Relaxed crystal structures

CuMg2SbS4 (R3m), relaxed in r2SCAN+rVV10:
{"group": "R3m", "cell": {"a": 3.768, "c": 37.081}, "sites": [["Mg", "3a", 0, 0, 0.2957], ["Cu", "3a", 0, 0, 0.1039], ["Mg", "3a", 0, 0, 0.7089], ["Sb", "3a", 0, 0, 0.8715], ["S", "3a", 0, 0, 1.0004], ["S", "3a", 0, 0, 0.4142], ["S", "3a", 0, 0, 0.164], ["S", "3a", 0, 0, 0.5886]]}

KBi2CuS4 (C2/m), relaxed in r2SCAN+rVV10:
{"group": "C2/m", "cell": {"a": 7.157, "b": 4.1, "c": 14.057, "beta": 107.14}, "sites": [["Cu", "2a", 0, 0, 0], ["K", "2d", 0, 0.5, 0.5], ["S", "4i", 0.2835, 0, 0.1098], ["Bi", "4i", 0.7143, 0, 0.2269], ["S", "4i", 0.0799, 0, 0.3445]]}

KBi2CuS4 (Cm), relaxed in r2SCAN+rVV10:
{"group": "Cm", "cell": {"a": 7.187, "b": 4.013, "c": 13.777, "beta": 99.07}, "sites": [["K", "2a", 0, 0, 0], ["Bi", "2a", 0.3956, 0, 0.2755], ["Bi", "2a", 0.5842, 0, 0.7322], ["Cu", "2a", 0.7269, 0, 0.4685], ["S", "2a", 0.1366, 0, 0.3986], ["S", "2a", 0.2845, 0, 0.8516], ["S", "2a", 0.7192, 0, 0.1611], ["S", "2a", 0.8769, 0, 0.621]]}

LiCuSb2S4 (P21/m), relaxed in r2SCAN+rVV10:
{"group": "P2_1/m", "cell": {"a": 6.035, "b": 3.815, "c": 14.734, "beta": 90.72}, "sites": [["Cu", "2e", 0.7482, 0.75, 0.1724], ["Li", "2e", 0.2399, 0.75, 0.3235], ["Sb", "2e", 0.229, 0.25, 0.0589], ["Sb", "2e", 0.7345, 0.25, 0.434], ["S", "2e", 0.6238, 0.25, 0.0986], ["S", "2e", 0.1304, 0.25, 0.4108], ["S", "2e", 0.1252, 0.75, 0.1674], ["S", "2e", 0.6447, 0.75, 0.3211]]}

NaCuSb2S4 (Pmn21), relaxed in r2SCAN+rVV10:
{"group": "Pmn2_1", "cell": {"a": 3.82, "b": 6.314, "c": 15.408}, "sites": [["Cu", "2a", 0.5, 0.4181, 0.167], ["Na", "2a", 0.5, 1.0553, 0.3375], ["Sb", "2a", 0, 0.894, 0.1059], ["Sb", "2a", 0, 0.576, 0.4932], ["S", "2a", 0, 0.2363, 0.1842], ["S", "2a", 0, 0.9513, 0.4696], ["S", "2a", 0.5, 0.7618, 0.2051], ["S", "2a", 0.5, 0.4842, 0.3931]]}

LiCuSb2S4 (Pmn21), relaxed in r2SCAN+rVV10:
{"group": "Pmn2_1", "cell": {"a": 3.816, "b": 6.045, "c": 14.681}, "sites": [["Cu", "2a", 0.5, 0.4943, 0.167], ["Li", "2a", 0.5, 0.9892, 0.3182], ["Sb", "2a", 0, 0.9787, 0.0556], ["Sb", "2a", 0, 0.48, 0.4313], ["S", "2a", 0, 0.3729, 0.095], ["S", "2a", 0, 0.8752, 0.4065], ["S", "2a", 0.5, 0.8721, 0.1643], ["S", "2a", 0.5, 0.3931, 0.3184]]}

AgCuSb2S4 (Pmn21), relaxed in r2SCAN+rVV10:
{"group": "Pmn2_1", "cell": {"a": 3.814, "b": 6.147, "c": 14.927}, "sites": [["Cu", "2a", 0.5, 0.4841, 0.167], ["Ag", "2a", 0.5, 1.0219, 0.3151], ["Sb", "2a", 0, 0.9716, 0.0581], ["Sb", "2a", 0, 0.4921, 0.4368], ["S", "2a", 0, 0.3581, 0.1019], ["S", "2a", 0, 0.8835, 0.4182], ["S", "2a", 0.5, 0.8574, 0.165], ["S", "2a", 0.5, 0.4284, 0.323]]}
